Relaxed structures: R-3m CuCrO2(1-102) on P-4m2 InGaP2(100) [zincblende (110)]

4 cells of CuCrO2(1-102) on 3 of InGaP2(100), with [11-20] along [001]; the film is strained by +0.2% and −3.9% in the plane and +1.7% along its normal. The learned potential PET-MAD placed the film on the substrate, for up to three pairs of terminations. DFT then relaxed up to 6 Å on each side of the interface, with the rest of the substrate held and the rest of the film rigid, and the same atoms of each slab alone.

The interface (32 Cr, 32 Cu, 18 Ga, 18 In, 64 O and 36 P atoms), relaxed in r2SCAN+rVV10:
200
Lattice="0 5.7092 0 -11.954 0 0 0 0 56" pbc="T T F"
P -7.974 1.449 6.669
P -3.989 1.449 6.669
P -0.005 1.449 6.669
Ga -9.965 2.497 7.363
Ga -5.981 2.497 7.363
Ga -1.996 2.497 7.363
In -11.952 0.016 8.806
In -7.968 0.016 8.806
In -3.983 0.016 8.806
P -9.962 4.179 8.98
P -5.977 4.179 8.98
P -1.992 4.179 8.98
P -11.952 1.523 10.889
P -7.968 1.523 10.889
P -3.983 1.523 10.889
Ga -9.959 2.837 10.954
Ga -5.975 2.837 10.954
Ga -1.99 2.837 10.954
In -7.969 0 12.912
In -3.985 0 12.912
In 0 0 12.912
P -9.962 4.161 12.912
P -5.977 4.161 12.912
P -1.992 4.161 12.912
P -7.969 1.548 14.905
P -3.985 1.548 14.905
P 0 1.548 14.905
Ga -9.962 2.855 14.905
Ga -5.977 2.855 14.905
Ga -1.992 2.855 14.905
In -7.969 0 16.897
In -3.985 0 16.897
In 0 0 16.897
P -9.962 4.161 16.897
P -5.977 4.161 16.897
P -1.992 4.161 16.897
P -7.969 1.548 18.889
P -3.985 1.548 18.889
P 0 1.548 18.889
Ga -9.962 2.855 18.889
Ga -5.977 2.855 18.889
Ga -1.992 2.855 18.889
In -7.969 0 20.882
In -3.985 0 20.882
In 0 0 20.882
P -9.962 4.161 20.882
P -5.977 4.161 20.882
P -1.992 4.161 20.882
P -7.969 1.548 22.874
P -3.985 1.548 22.874
P 0 1.548 22.874
Ga -9.962 2.855 22.874
Ga -5.977 2.855 22.874
Ga -1.992 2.855 22.874
P -9.925 4.194 24.791
In -0.034 5.629 24.783
In -7.916 0.023 24.893
In -4.033 0.046 24.946
P -5.974 4.113 24.941
P -2.062 4.147 24.858
P -0.001 1.603 26.67
Ga -9.974 2.875 26.733
Ga -2.015 2.818 26.84
P -8.008 1.544 26.935
Ga -6.016 2.871 27.037
P -4.018 1.53 27.052
In -11.839 5.502 28.287
In -8.201 5.408 28.651
P -10.125 3.859 28.826
P -1.834 4.103 28.778
In -3.925 5.454 28.906
P -6.076 4.096 29.093
O -8.632 5.543 30.887
O -8.631 2.612 31.008
O -2.788 2.561 31.042
O -2.81 5.544 31.009
Cr -1.609 4.026 31.332
Cu -10.434 2.67 31.415
Cr -7.435 4.042 31.414
Cu -10.431 5.49 31.431
Cr -1.605 1.215 31.548
Cr -7.552 1.234 31.605
Cu -4.483 2.604 31.614
Cu -4.48 5.541 31.705
O -0.285 2.636 31.895
O -0.279 5.465 31.881
O -6.256 5.501 32.041
O -6.245 2.628 32.056
O -7.979 4.066 33.345
O -1.989 4.056 33.318
O -1.999 1.19 33.409
O -7.995 1.195 33.459
Cu -9.761 1.2 33.913
Cu -3.766 1.207 33.925
Cr -6.755 2.639 33.938
Cr -0.761 2.636 33.863
Cu -3.743 4.047 33.896
Cu -9.739 4.051 33.862
Cr -6.75 5.475 33.934
Cr -0.748 5.466 33.854
O -11.504 1.198 34.431
O -11.483 4.048 34.427
O -5.521 1.204 34.46
O -5.503 4.053 34.453
O -7.271 2.632 35.842
O -1.288 2.629 35.795
O -7.27 5.477 35.841
O -1.287 5.476 35.791
Cr -6.031 1.203 36.355
Cr -0.054 1.203 36.355
Cu -9.019 2.627 36.355
Cu -3.042 2.627 36.355
Cr -6.031 4.058 36.355
Cr -0.054 4.058 36.355
Cu -9.019 5.482 36.355
Cu -3.042 5.482 36.355
O -10.791 2.593 36.878
O -4.814 2.593 36.878
O -10.791 5.447 36.878
O -4.814 5.447 36.878
O -6.548 1.238 38.303
O -0.571 1.238 38.303
O -6.548 4.093 38.303
O -0.571 4.093 38.303
Cu -8.32 1.2 38.828
Cu -2.343 1.2 38.828
Cr -11.309 2.631 38.827
Cr -5.332 2.631 38.827
Cu -8.32 4.055 38.828
Cu -2.343 4.055 38.828
Cr -11.309 5.485 38.827
Cr -5.332 5.485 38.827
O -10.092 1.165 39.351
O -4.115 1.165 39.351
O -10.092 4.02 39.351
O -4.115 4.02 39.351
O -11.827 2.666 40.776
O -5.85 2.666 40.776
O -11.827 5.52 40.776
O -5.85 5.52 40.776
Cr -10.611 1.203 41.3
Cr -4.634 1.203 41.3
Cu -7.622 2.627 41.3
Cu -1.645 2.627 41.3
Cr -10.611 4.058 41.3
Cr -4.634 4.058 41.3
Cu -7.622 5.482 41.3
Cu -1.645 5.482 41.3
O -9.394 2.593 41.823
O -3.417 2.593 41.823
O -9.394 5.447 41.823
O -3.417 5.447 41.823
O -11.128 1.238 43.248
O -5.151 1.238 43.248
O -11.128 4.093 43.248
O -5.151 4.093 43.248
Cu -6.923 1.2 43.773
Cu -0.946 1.2 43.773
Cr -9.912 2.631 43.772
Cr -3.935 2.631 43.772
Cu -6.923 4.055 43.773
Cu -0.946 4.055 43.773
Cr -9.912 5.485 43.772
Cr -3.935 5.485 43.772
O -8.695 1.165 44.296
O -2.719 1.165 44.296
O -8.695 4.02 44.296
O -2.719 4.02 44.296
O -10.393 2.612 45.722
O -4.416 2.612 45.722
O -10.393 5.467 45.722
O -4.416 5.467 45.722
Cu -6.183 2.613 46.219
Cu -0.206 2.613 46.219
Cu -6.183 5.468 46.219
Cu -0.206 5.468 46.219
Cr -9.195 1.184 46.264
Cr -3.218 1.184 46.264
Cr -9.195 4.038 46.264
Cr -3.218 4.038 46.264
O -7.955 2.61 46.722
O -1.978 2.61 46.722
O -7.955 5.465 46.722
O -1.978 5.465 46.722
O -9.594 1.184 48.275
O -3.617 1.184 48.275
O -9.594 4.038 48.275
O -3.617 4.038 48.275
Cu -11.416 1.184 48.679
Cu -5.439 1.184 48.679
Cr -8.238 2.608 48.652
Cr -2.261 2.608 48.652
Cu -11.416 4.039 48.679
Cu -5.439 4.039 48.679
Cr -8.238 5.462 48.652
Cr -2.261 5.462 48.652
O -7.201 1.181 49.262
O -1.224 1.181 49.262
O -7.201 4.035 49.262
O -1.224 4.035 49.262

The strained slab of R-3m CuCrO2(1-102) alone (32 Cr, 32 Cu and 64 O atoms), relaxed in r2SCAN+rVV10:
128
Lattice="0 5.7092 0 -11.954 0 0 0 0 32" pbc="T T F"
O -8.752 2.615 6.886
O -2.775 2.615 6.886
O -8.752 5.469 6.886
O -2.775 5.469 6.886
Cr -7.646 1.187 7.441
Cr -1.669 1.187 7.441
Cr -7.646 4.042 7.441
Cr -1.669 4.042 7.441
Cu -10.484 2.614 7.457
Cu -4.507 2.614 7.456
Cu -10.484 5.469 7.457
Cu -4.507 5.469 7.456
O -6.302 2.613 7.867
O -0.325 2.613 7.868
O -6.302 5.468 7.867
O -0.325 5.468 7.868
O -7.991 1.186 9.33
O -2.014 1.186 9.33
O -7.991 4.04 9.33
O -2.014 4.04 9.33
Cu -9.757 1.185 9.824
Cu -3.78 1.185 9.824
Cr -6.741 2.613 9.82
Cr -0.764 2.613 9.82
Cu -9.757 4.04 9.824
Cu -3.779 4.04 9.825
Cr -6.741 5.467 9.82
Cr -0.763 5.467 9.82
O -11.499 1.185 10.375
O -5.522 1.185 10.375
O -11.499 4.039 10.375
O -5.522 4.04 10.375
O -7.256 2.613 11.749
O -1.279 2.613 11.749
O -7.256 5.468 11.749
O -1.279 5.468 11.749
Cr -6.02 1.188 12.297
Cr -0.043 1.188 12.297
Cu -9.008 2.612 12.297
Cu -3.031 2.612 12.297
Cr -6.02 4.043 12.297
Cr -0.043 4.043 12.297
Cu -9.008 5.467 12.297
Cu -3.031 5.467 12.297
O -10.78 2.578 12.821
O -4.803 2.578 12.821
O -10.78 5.433 12.821
O -4.803 5.433 12.821
O -6.538 1.224 14.245
O -0.561 1.224 14.245
O -6.538 4.078 14.245
O -0.561 4.078 14.245
Cu -8.31 1.185 14.77
Cu -2.333 1.185 14.77
Cr -11.299 2.616 14.77
Cr -5.322 2.616 14.77
Cu -8.31 4.04 14.77
Cu -2.333 4.04 14.77
Cr -11.299 5.47 14.77
Cr -5.322 5.47 14.77
O -10.082 1.151 15.293
O -4.105 1.151 15.293
O -10.082 4.005 15.293
O -4.105 4.005 15.293
O -11.816 2.651 16.718
O -5.839 2.651 16.718
O -11.816 5.505 16.718
O -5.839 5.505 16.718
Cr -10.6 1.188 17.242
Cr -4.623 1.188 17.242
Cu -7.611 2.612 17.242
Cu -1.634 2.612 17.242
Cr -10.6 4.043 17.242
Cr -4.623 4.043 17.242
Cu -7.611 5.467 17.242
Cu -1.634 5.467 17.242
O -9.383 2.578 17.765
O -3.406 2.578 17.765
O -9.383 5.433 17.765
O -3.406 5.433 17.765
O -11.118 1.224 19.19
O -5.141 1.224 19.19
O -11.118 4.078 19.19
O -5.141 4.078 19.19
Cu -6.913 1.185 19.715
Cu -0.936 1.185 19.715
Cr -9.902 2.616 19.714
Cr -3.925 2.616 19.714
Cu -6.913 4.04 19.715
Cu -0.936 4.04 19.715
Cr -9.902 5.47 19.714
Cr -3.925 5.47 19.714
O -8.685 1.151 20.238
O -2.708 1.151 20.238
O -8.685 4.005 20.238
O -2.708 4.005 20.238
O -10.383 2.598 21.664
O -4.406 2.598 21.664
O -10.383 5.452 21.664
O -4.406 5.452 21.664
Cr -9.184 1.169 22.206
Cr -3.207 1.169 22.206
Cu -6.172 2.598 22.162
Cu -0.195 2.598 22.162
Cr -9.184 4.024 22.206
Cr -3.207 4.024 22.206
Cu -6.172 5.453 22.162
Cu -0.195 5.453 22.162
O -7.944 2.596 22.664
O -1.967 2.596 22.664
O -7.944 5.45 22.664
O -1.967 5.45 22.664
O -9.583 1.169 24.217
O -3.606 1.169 24.217
O -9.583 4.024 24.217
O -3.606 4.024 24.217
Cu -11.406 1.169 24.621
Cu -5.429 1.169 24.621
Cr -8.228 2.593 24.594
Cr -2.251 2.593 24.594
Cu -11.406 4.024 24.621
Cu -5.429 4.024 24.621
Cr -8.228 5.447 24.594
Cr -2.251 5.447 24.594
O -7.191 1.166 25.204
O -1.214 1.166 25.204
O -7.191 4.021 25.204
O -1.214 4.021 25.204

The interface (32 Cr, 32 Cu, 18 Ga, 18 In, 64 O and 36 P atoms), relaxed in r2SCAN+rVV10:
200
Lattice="0 5.7092 0 -11.954 0 0 0 0 56" pbc="T T F"
P -9.967 3.951 6.767
P -5.983 3.951 6.767
P -1.998 3.951 6.767
In -7.976 5.305 7.334
In -3.991 5.305 7.334
In -0.006 5.305 7.334
P -7.969 1.534 8.907
P -3.984 1.534 8.907
P 0.001 1.534 8.907
Ga -9.96 2.845 8.877
Ga -5.975 2.845 8.877
Ga -1.99 2.845 8.877
P -9.962 4.134 10.907
P -5.978 4.134 10.907
P -1.993 4.134 10.907
In -7.968 5.697 10.939
In -3.984 5.697 10.939
In 0.001 5.697 10.939
P -7.969 1.548 12.908
P -3.985 1.548 12.908
P 0 1.548 12.908
Ga -9.962 2.855 12.908
Ga -5.977 2.855 12.908
Ga -1.992 2.855 12.908
In -7.969 0 14.9
In -3.985 0 14.9
In 0 0 14.9
P -9.962 4.161 14.9
P -5.977 4.161 14.9
P -1.992 4.161 14.9
P -7.969 1.548 16.893
P -3.985 1.548 16.893
P 0 1.548 16.893
Ga -9.962 2.855 16.893
Ga -5.977 2.855 16.893
Ga -1.992 2.855 16.893
In -7.969 0 18.885
In -3.985 0 18.885
In 0 0 18.885
P -9.962 4.161 18.885
P -5.977 4.161 18.885
P -1.992 4.161 18.885
P -7.969 1.548 20.877
P -3.985 1.548 20.877
P 0 1.548 20.877
Ga -9.962 2.855 20.877
Ga -5.977 2.855 20.877
Ga -1.992 2.855 20.877
In -7.969 0 22.869
In -3.985 0 22.869
In 0 0 22.869
P -9.962 4.161 22.869
P -5.977 4.161 22.869
P -1.992 4.161 22.869
Ga -9.973 2.77 24.741
P -7.933 1.568 24.831
P -0.051 1.535 24.876
Ga -5.939 2.873 24.885
Ga -2.042 2.862 24.909
P -3.992 1.484 24.966
P -9.943 4.256 26.548
In -7.943 0.021 26.82
In -0.06 5.615 26.828
P -6.003 4.152 26.923
P -2.046 4.11 27.001
In -4.017 0.022 27.117
Ga -9.881 2.603 28.076
Ga -6.225 2.609 28.735
P -11.712 1.454 28.777
P -8.209 1.352 28.936
Ga -1.81 2.615 28.909
P -4.054 1.569 29.149
O -6.589 3.005 30.68
O -0.872 2.997 30.774
O -0.819 0.029 30.949
O -6.615 0.078 30.901
Cr -11.571 1.481 31.236
Cu -8.453 0.15 31.276
Cr -5.402 1.494 31.328
Cu -8.436 2.926 31.264
Cr -11.588 4.376 31.409
Cr -5.546 4.403 31.486
Cu -2.5 0.06 31.55
Cu -2.497 3.01 31.592
O -10.273 0.084 31.801
O -10.258 2.928 31.763
O -4.259 0.073 31.998
O -4.265 2.962 31.973
O -0.033 1.521 33.223
O -6.02 1.527 33.255
O -0.04 4.348 33.274
O -6.037 4.356 33.334
Cr -10.755 0.091 33.757
Cu -7.782 1.509 33.759
Cu -1.786 1.51 33.802
Cr -10.749 2.924 33.751
Cr -4.794 2.934 33.846
Cu -7.806 4.365 33.785
Cu -1.807 4.369 33.812
Cr -4.803 0.095 33.854
O -9.528 1.504 34.324
O -9.546 4.365 34.327
O -3.547 1.509 34.362
O -3.561 4.371 34.369
O -11.29 0.085 35.694
O -11.287 2.936 35.688
O -5.318 2.936 35.748
O -5.319 0.087 35.754
Cu -7.065 0.084 36.258
Cu -1.088 0.084 36.258
Cr -10.054 1.515 36.257
Cr -4.077 1.515 36.257
Cu -7.065 2.939 36.258
Cu -1.088 2.939 36.258
Cr -10.054 4.369 36.257
Cr -4.077 4.369 36.257
O -8.837 0.05 36.781
O -2.861 0.05 36.781
O -8.837 2.904 36.781
O -2.861 2.904 36.781
O -10.572 1.55 38.206
O -4.595 1.55 38.206
O -10.572 4.404 38.206
O -4.595 4.404 38.206
Cr -9.356 0.087 38.73
Cr -3.379 0.087 38.73
Cu -6.367 1.511 38.73
Cu -0.39 1.511 38.73
Cr -9.356 2.942 38.73
Cr -3.379 2.942 38.73
Cu -6.367 4.366 38.73
Cu -0.39 4.366 38.73
O -8.139 1.477 39.253
O -2.162 1.477 39.253
O -8.139 4.332 39.253
O -2.162 4.332 39.253
O -9.873 0.122 40.678
O -3.896 0.122 40.678
O -9.873 2.977 40.678
O -3.896 2.977 40.678
Cu -11.645 0.084 41.203
Cu -5.668 0.084 41.203
Cr -8.657 1.515 41.202
Cr -2.68 1.515 41.202
Cu -11.645 2.939 41.203
Cu -5.668 2.939 41.203
Cr -8.657 4.369 41.202
Cr -2.68 4.369 41.202
O -7.441 0.05 41.726
O -1.464 0.05 41.726
O -7.441 2.904 41.726
O -1.464 2.904 41.726
O -9.175 1.55 43.15
O -3.198 1.55 43.15
O -9.175 4.404 43.15
O -3.198 4.404 43.15
Cr -7.959 0.087 43.675
Cr -1.982 0.087 43.675
Cu -10.947 1.511 43.675
Cu -4.97 1.511 43.675
Cr -7.959 2.942 43.675
Cr -1.982 2.942 43.675
Cu -10.947 4.366 43.675
Cu -4.97 4.366 43.675
O -6.742 1.477 44.198
O -0.765 1.477 44.198
O -6.742 4.332 44.198
O -0.765 4.332 44.198
O -8.44 0.069 45.624
O -2.463 0.069 45.624
O -8.44 2.924 45.624
O -2.463 2.924 45.624
Cu -10.206 0.07 46.122
Cu -4.229 0.07 46.122
Cu -10.206 2.924 46.122
Cu -4.229 2.924 46.122
Cr -7.241 1.495 46.166
Cr -1.264 1.495 46.166
Cr -7.241 4.35 46.166
Cr -1.264 4.35 46.166
O -6.002 0.067 46.624
O -0.025 0.067 46.624
O -6.002 2.922 46.624
O -0.025 2.922 46.624
O -7.64 1.495 48.177
O -1.663 1.495 48.177
O -7.64 4.35 48.177
O -1.663 4.35 48.177
Cr -6.285 0.065 48.554
Cr -0.308 0.065 48.554
Cu -9.463 1.495 48.581
Cu -3.486 1.495 48.581
Cr -6.285 2.919 48.554
Cr -0.308 2.919 48.554
Cu -9.463 4.35 48.581
Cu -3.486 4.35 48.581
O -11.225 1.492 49.164
O -5.248 1.492 49.164
O -11.225 4.347 49.164
O -5.248 4.347 49.164
